Relaxed structures: P-4m2 Si3Ge(112) [diamond structure (110)] on Ia-3 Dy2O3(110)

2 cells of Si3Ge(112) on 1 of Dy2O3(110), with [20-1] along [1-1-1]; the film is strained by −3.4% and −3.6% in the plane and +2.4% along its normal. The learned potential PET-MAD placed the film on the substrate, for up to three pairs of terminations. DFT then relaxed up to 6 Å on each side of the interface, with the rest of the substrate held and the rest of the film rigid, and the same atoms of each slab alone.

The interface (Dy40Ge24H8O60Si72), relaxed in r2SCAN+rVV10:
204
Lattice="9.1537 0 0 -3.0512 8.6302 0 0 0 56" pbc="T T F"
O 5.145 0.819 6.951
Dy 1.732 5.115 6.994
O 3.921 5.131 7.033
O 5.414 7.994 6.962
Dy 4.372 2.923 7.196
O -0.434 5.513 7.159
Dy -1.75 7.255 7.212
O 2.042 3.065 7.283
O 6.482 3.267 7.347
Dy 7.298 1.181 7.373
Dy 4.388 6.594 8.577
O -0.758 8.537 8.581
O 2.034 6.392 8.707
Dy -1.495 4.277 8.831
O -0.49 2.267 8.865
Dy 1.499 8.612 8.897
O 6.594 6.322 8.985
O 6.784 0.093 9.232
Dy 1.683 2.012 9.183
O 4.015 2.174 9.223
O 6.587 3.245 10.646
O 4.064 5.603 10.623
Dy -1.329 7.393 10.598
O -0.474 5.253 10.729
Dy 7.806 1.363 10.809
Dy 1.725 5.671 10.825
O 2.048 3.466 10.895
O 0.847 0.788 10.985
Dy 4.392 3.39 11.047
O 0.833 7.826 10.968
Dy 7.432 4.454 12.439
O -2.324 6.708 12.448
O 3.904 8.624 12.36
O 3.779 1.839 12.591
Dy 1.526 2.158 12.68
Dy 4.577 6.473 12.68
O -0.727 2.476 12.768
O 2.324 6.237 12.911
Dy 1.722 8.491 12.921
O 5.25 4.321 12.999
Dy 7.825 0.94 14.307
O 2.199 3.51 14.383
O -0.852 5.114 14.393
O 0.997 0.856 14.472
Dy 4.38 2.958 14.548
Dy -1.722 7.273 14.548
O 0.475 7.698 14.625
O 5.628 1.086 14.713
O 5.106 7.374 14.703
Dy 1.329 5.533 14.789
O 5.375 4.233 16.097
O 8.157 2.112 16.185
Dy 1.329 2.297 16.176
O 2.577 6.612 16.328
Dy 4.577 0 16.417
Dy -1.526 4.315 16.417
O 3.526 2.018 16.505
O -2.054 6.518 16.648
O 0.727 4.397 16.736
Dy 4.774 6.334 16.657
Dy 4.774 3.097 18.044
O 0.997 1.256 18.131
O 0.475 7.545 18.12
O 5.628 0.932 18.209
Dy 7.825 1.357 18.285
Dy 1.722 5.672 18.285
O 6.955 3.516 18.44
O 5.106 7.774 18.362
O 3.904 5.12 18.45
Dy -1.722 7.691 18.526
O 0.845 4.277 19.821
Dy 4.381 0.136 19.927
O 3.797 2.4 19.964
O 6.832 6.161 20.072
Dy 4.59 6.465 20.144
Dy 1.525 2.134 20.183
O 2.349 6.796 20.189
O 8.393 1.889 20.38
Dy -1.333 4.178 20.383
O -0.86 8.61 20.445
Dy 1.758 5.252 21.74
O 5.196 0.836 21.94
O 4.104 5.149 21.913
Dy -1.701 7.306 22.044
O 5.254 7.782 21.954
Dy 4.391 2.959 22.084
O 6.604 3.412 22.135
Dy 7.412 1.192 22.244
O 2.134 3.057 22.194
O -0.457 5.446 22.15
O 2.203 6.697 23.224
O 2.314 0.125 23.323
O -0.371 2.3 23.418
Dy 4.303 6.574 23.628
Dy -1.283 4.22 23.797
Dy 1.374 8.527 23.856
Dy 1.627 2.029 24.062
O 6.661 6.282 24.248
O 6.716 0.037 24.405
O 3.96 2.144 24.358
Si -1.899 6.914 25.689
Si 7.133 0.608 25.932
Si 4.309 2.785 25.902
Si 1.058 4.51 25.857
Ge 3.415 4.927 25.87
Si 6.578 2.831 26.011
Si 0.35 6.697 26.019
Ge 0.239 0.32 26.246
Ge 3.411 1.546 27.791
Si 4.069 5.85 27.935
Ge 6.418 5.938 27.892
Si 1.016 7.917 27.893
Si 3.341 8.033 27.884
Si 0.393 3.715 27.956
Si 7.255 3.728 28.004
Si 1.079 1.508 28.075
Si 7.17 0.447 29.868
Si 4.099 2.59 29.876
Ge 6.428 2.668 29.948
Si 1.128 4.756 29.916
Si 3.43 4.802 29.939
Si -1.984 6.932 29.922
Ge 0.349 6.956 29.948
Si 0.321 0.462 30.001
Si 1.124 1.521 31.901
Si 3.42 1.577 31.916
Ge 0.347 3.724 31.906
Si 7.162 3.7 31.924
Si 4.175 5.836 31.901
Si 6.471 5.893 31.916
Si 1.059 8.015 31.924
Ge 3.398 8.039 31.906
Ge 0.34 0.493 33.891
Si 7.154 0.469 33.908
Si 4.168 2.605 33.885
Si 6.464 2.661 33.9
Si 1.052 4.784 33.908
Ge 3.391 4.808 33.891
Si -1.935 6.92 33.885
Si 0.361 6.976 33.9
Si 1.045 1.553 35.893
Ge 3.384 1.576 35.875
Si 0.354 3.745 35.884
Si 7.212 3.689 35.869
Si 4.096 5.868 35.893
Ge 6.435 5.891 35.875
Si 1.11 8.004 35.869
Si 3.405 8.06 35.884
Si 0.347 0.514 37.869
Si 7.205 0.458 37.853
Si 4.089 2.636 37.877
Ge 6.428 2.66 37.859
Si 1.103 4.773 37.853
Si 3.398 4.829 37.869
Si -2.014 6.952 37.877
Ge 0.326 6.975 37.859
Si 1.095 1.541 39.838
Ge 0.318 3.744 39.844
Si 4.147 5.856 39.838
Ge 3.37 8.059 39.844
Si 3.391 1.598 39.853
Si 7.133 3.72 39.861
Si 6.442 5.913 39.853
Si 1.03 8.035 39.861
Ge 0.311 0.513 41.828
Si 7.126 0.489 41.846
Si 4.139 2.625 41.822
Si 6.435 2.682 41.837
Si 1.023 4.804 41.846
Ge 3.362 4.828 41.828
Si -1.963 6.94 41.822
Si 0.333 6.997 41.837
Si 1.038 1.571 43.824
Ge 3.376 1.59 43.811
Si 7.181 3.696 43.799
Si 0.323 3.753 43.81
Si 4.089 5.886 43.824
Ge 6.427 5.905 43.811
Si 1.079 8.011 43.799
Si 3.375 8.068 43.81
Si 0.322 0.515 45.774
Si 7.173 0.45 45.777
Si 4.093 2.645 45.805
Ge 6.436 2.674 45.802
Si 1.071 4.765 45.777
Si 3.373 4.83 45.774
Si -2.009 6.96 45.805
Ge 0.333 6.989 45.802
Si 1.06 1.512 47.751
Si 3.359 1.601 47.757
Ge 0.331 3.73 47.774
Si 7.155 3.744 47.79
Si 4.111 5.828 47.751
Si 6.41 5.916 47.757
Ge 3.383 8.045 47.774
Si 1.052 8.059 47.79
H 0.53 0.753 48.923
H 3.859 2.369 48.937
H 6.608 2.977 48.949
H 3.581 5.069 48.923
H -2.244 6.684 48.937
H 0.506 7.292 48.949
H 7.014 0.19 48.966
H 0.912 4.505 48.966

The strained slab of P-4m2 Si3Ge(112) [diamond structure (110)] alone (Ge24H8Si72), relaxed in r2SCAN+rVV10:
104
Lattice="9.1537 0 0 -3.0512 8.6302 0 0 0 38.4" pbc="T T F"
Ge 0.475 0.698 7.463
Ge 3.526 5.013 7.464
Si 6.562 2.746 7.663
Si 0.459 7.062 7.664
Si 4.358 2.966 8.344
Si -1.745 7.282 8.344
Si 7.427 0.712 8.367
Si 1.324 5.028 8.368
Si 0.978 1.388 9.826
Si 7.171 3.613 9.789
Si 4.03 5.703 9.827
Si 1.069 7.928 9.79
Ge 3.338 1.51 9.89
Si 0.324 3.615 9.915
Ge 6.389 5.824 9.89
Si 3.375 7.93 9.915
Ge 6.421 2.589 11.829
Ge 0.318 6.904 11.829
Si 0.312 0.406 11.863
Si 7.161 0.362 11.881
Si 4.08 2.533 11.913
Si 1.059 4.677 11.881
Si 3.364 4.72 11.864
Si -2.023 6.849 11.913
Si 1.071 1.425 13.849
Si 4.122 5.74 13.849
Si 3.367 1.481 13.865
Ge 0.294 3.627 13.855
Si 7.109 3.604 13.873
Si 6.418 5.796 13.865
Si 1.006 7.919 13.873
Ge 3.345 7.943 13.855
Ge 0.287 0.396 15.839
Si 4.115 2.509 15.834
Si 6.411 2.565 15.849
Ge 3.338 4.711 15.839
Si -1.987 6.824 15.834
Si 0.308 6.88 15.849
Si 7.102 0.372 15.857
Si 0.999 4.688 15.857
Si 0.992 1.456 17.841
Ge 3.331 1.48 17.824
Si 0.301 3.649 17.833
Si 7.159 3.593 17.818
Si 4.043 5.771 17.841
Ge 6.382 5.795 17.824
Si 1.057 7.908 17.818
Si 3.353 7.964 17.833
Si 0.294 0.417 19.817
Si 7.152 0.361 19.802
Si 4.036 2.54 19.826
Ge 6.375 2.564 19.808
Si 1.05 4.676 19.802
Si 3.345 4.733 19.817
Si -2.066 6.855 19.826
Ge 0.273 6.879 19.808
Si 1.042 1.445 21.786
Si 3.338 1.501 21.802
Ge 0.266 3.648 21.792
Si 7.08 3.624 21.81
Si 4.094 5.76 21.786
Si 6.389 5.816 21.802
Si 0.978 7.939 21.81
Ge 3.317 7.963 21.792
Ge 0.258 0.416 23.777
Si 7.073 0.393 23.794
Si 4.087 2.529 23.771
Si 6.382 2.585 23.786
Si 0.971 4.708 23.794
Ge 3.31 4.732 23.777
Si -2.016 6.844 23.771
Si 0.28 6.9 23.786
Si 7.129 3.6 25.747
Si 1.026 7.915 25.747
Si 0.985 1.475 25.773
Ge 3.323 1.494 25.759
Si 0.271 3.657 25.758
Si 4.037 5.79 25.773
Ge 6.374 5.809 25.759
Si 3.322 7.972 25.758
Si 0.269 0.418 27.723
Si 7.121 0.354 27.726
Si 1.018 4.669 27.726
Si 3.32 4.734 27.723
Si 4.04 2.549 27.754
Ge 6.383 2.578 27.75
Si -2.062 6.864 27.754
Ge 0.281 6.893 27.75
Si 1.007 1.416 29.699
Si 3.306 1.505 29.706
Ge 0.279 3.634 29.723
Si 7.102 3.647 29.738
Si 4.058 5.731 29.699
Si 6.357 5.82 29.706
Ge 3.33 7.949 29.723
Si 0.999 7.962 29.738
H 6.962 0.094 30.915
H 0.477 0.657 30.871
H 3.806 2.273 30.885
H 6.556 2.881 30.898
H 0.859 4.409 30.915
H 3.528 4.972 30.871
H -2.297 6.588 30.885
H 0.453 7.196 30.898

The interface (Dy40Ge24H8O60Si72), relaxed in r2SCAN+rVV10:
204
Lattice="9.1537 0 0 -3.0512 8.6302 0 0 0 56" pbc="T T F"
O 3.824 2.335 7.016
O 0.855 4.252 6.955
Dy 4.31 0.214 7.141
O 6.643 5.915 7.173
O 2.444 6.97 7.213
Dy 1.538 2.22 7.321
Dy 4.603 6.518 7.351
O -0.663 1.954 7.524
Dy -1.241 4.162 7.499
O 2.265 0.017 7.564
Dy 1.72 5.336 8.666
O 4.033 5.219 8.943
O 5.244 7.819 8.904
O 5.243 0.812 8.965
Dy -1.712 7.254 8.979
Dy 4.401 2.991 9.056
O 2.08 3.1 9.241
O 6.592 3.377 9.201
O -0.466 5.39 9.201
Dy 7.465 1.255 9.306
O -0.734 8.53 10.616
O 2.052 6.427 10.691
Dy 4.372 6.618 10.736
O -0.462 2.306 10.881
Dy 4.572 0 10.968
Dy -1.512 4.323 10.955
O 6.577 6.33 11.019
Dy 1.731 2.022 11.184
O 4.048 2.21 11.184
O 6.841 0.073 11.279
Dy -1.329 7.412 12.58
O 6.577 3.229 12.656
O -0.475 5.248 12.745
O 4.048 5.572 12.667
Dy 7.825 1.357 12.821
Dy 1.722 5.672 12.821
O 2.054 3.459 12.898
O 0.852 0.805 12.986
O 0.852 7.831 12.976
Dy 4.38 3.375 13.062
Dy 7.432 4.454 14.449
O 3.904 8.624 14.37
O -2.324 6.708 14.459
O 3.779 1.839 14.601
Dy 1.526 2.158 14.69
Dy 4.577 6.473 14.69
O -0.727 2.476 14.778
O 2.324 6.237 14.921
Dy 1.722 8.491 14.931
O 5.25 4.321 15.009
Dy 7.825 0.94 16.317
O 2.199 3.51 16.393
O -0.852 5.114 16.404
O 0.997 0.856 16.482
Dy 4.38 2.958 16.558
Dy -1.722 7.273 16.558
O 0.475 7.698 16.635
O 5.628 1.086 16.723
O 5.106 7.374 16.713
Dy 1.329 5.533 16.799
O 5.375 4.233 18.107
O 8.157 2.112 18.195
Dy 1.329 2.297 18.186
O 2.577 6.612 18.338
Dy 4.577 0 18.427
Dy -1.526 4.315 18.427
O 3.526 2.018 18.515
O 0.727 4.397 18.747
Dy 4.774 6.334 18.668
O -2.054 6.518 18.658
Dy 4.763 3.091 20.115
O 5.607 0.929 20.248
O 1.006 1.26 20.157
O 0.463 7.568 20.16
Dy 7.808 1.337 20.265
Dy 1.705 5.67 20.288
O 5.106 7.769 20.348
O 6.992 3.518 20.415
O 3.883 5.145 20.42
Dy -1.751 7.692 20.525
Dy 4.31 0.149 21.945
O 3.661 2.294 21.906
O 0.788 4.294 21.881
O 6.786 6.164 22.116
Dy 4.502 6.443 22.149
Dy 1.484 2.127 22.201
O 2.287 6.864 22.228
O 8.479 1.705 22.375
Dy -1.432 4.133 22.382
O -0.922 8.558 22.512
O 6.266 2.869 23.201
O 3.762 4.883 23.311
Dy 1.714 5.288 23.727
Dy 7.262 1.132 24.042
Dy -1.791 7.246 24.01
Dy 4.329 3.005 24.057
O 5.043 0.758 24.257
O 2.004 3.114 24.348
O 5.174 7.657 24.288
O -0.61 5.391 24.399
Si 4.686 0.287 25.882
Ge 5.642 4.819 25.892
Si 4.78 7 25.905
Ge 2.371 0.385 25.965
Si 1.685 2.602 25.958
Si -1.165 4.81 25.959
Si 2.488 6.819 26.022
Si -0.584 2.603 26.054
Ge 5.544 1.592 27.785
Si 2.592 3.744 27.859
Si 4.909 3.856 27.936
Ge -0.459 5.935 27.927
Si 5.594 8.065 27.876
Si 7.876 1.598 28.002
Si 1.866 5.916 28.034
Si -1.264 8.125 28.043
Si 4.858 0.6 29.883
Ge -0.488 2.688 29.936
Si 1.856 2.708 29.864
Si 5.609 4.824 29.938
Si -1.244 4.889 29.92
Si 4.897 7.016 29.878
Si 2.564 0.526 29.963
Ge 2.575 7.027 29.963
Si 5.609 1.583 31.903
Si 7.906 1.662 31.911
Ge 2.561 3.764 31.893
Si 4.897 3.766 31.888
Si -0.494 5.898 31.903
Si 1.804 5.977 31.911
Si -1.206 8.081 31.888
Ge 5.612 8.079 31.893
Ge 2.554 0.533 33.878
Si 4.889 0.534 33.872
Si -0.501 2.667 33.887
Si 1.797 2.746 33.895
Si -1.213 4.85 33.872
Ge 5.605 4.848 33.878
Si 2.55 6.982 33.887
Si 4.848 7.061 33.895
Ge 5.598 1.617 35.862
Si 7.934 1.618 35.856
Si 2.543 3.75 35.871
Si 4.841 3.83 35.88
Ge -0.505 5.932 35.862
Si 1.831 5.933 35.856
Si -1.262 8.145 35.88
Si 5.595 8.065 35.871
Ge -0.512 2.7 37.846
Si 1.824 2.702 37.84
Ge 2.54 7.016 37.846
Si 4.875 7.017 37.84
Si 2.536 0.519 37.856
Si 4.833 0.599 37.864
Si 5.587 4.834 37.856
Si -1.269 4.914 37.864
Si 5.58 1.603 39.84
Si 7.878 1.683 39.848
Ge 2.532 3.784 39.831
Si 4.868 3.786 39.825
Si -0.522 5.918 39.84
Si 1.775 5.998 39.848
Si -1.234 8.101 39.825
Ge 5.584 8.099 39.831
Ge 2.525 0.553 41.815
Si 4.861 0.555 41.809
Si -0.529 2.687 41.824
Si 1.768 2.766 41.832
Si -1.242 4.87 41.809
Ge 5.576 4.868 41.815
Si 2.522 7.002 41.824
Si 4.819 7.082 41.832
Ge 5.582 1.62 43.798
Si 7.916 1.645 43.786
Si 2.525 3.777 43.797
Si 4.821 3.83 43.811
Ge -0.52 5.935 43.798
Si 1.814 5.96 43.786
Si -1.282 8.145 43.811
Si 5.577 8.092 43.797
Si 2.527 0.542 45.761
Si 4.827 0.592 45.792
Ge -0.522 2.689 45.789
Si 1.82 2.734 45.764
Si -1.276 4.907 45.792
Si 5.578 4.857 45.761
Ge 2.529 7.004 45.789
Si 4.872 7.049 45.764
Si 5.566 1.632 47.744
Si 4.883 3.829 47.738
Si -0.536 5.947 47.744
Si -1.219 8.144 47.738
Si 7.863 1.654 47.777
Ge 2.55 3.777 47.761
Si 1.76 5.969 47.777
Ge 5.601 8.092 47.761
H 2.371 0.267 48.91
H 5.009 0.905 48.924
H -0.75 2.425 48.936
H 5.422 4.582 48.91
H -1.094 5.22 48.924
H 2.301 6.74 48.936
H 2.013 2.971 48.953
H 5.064 7.286 48.953
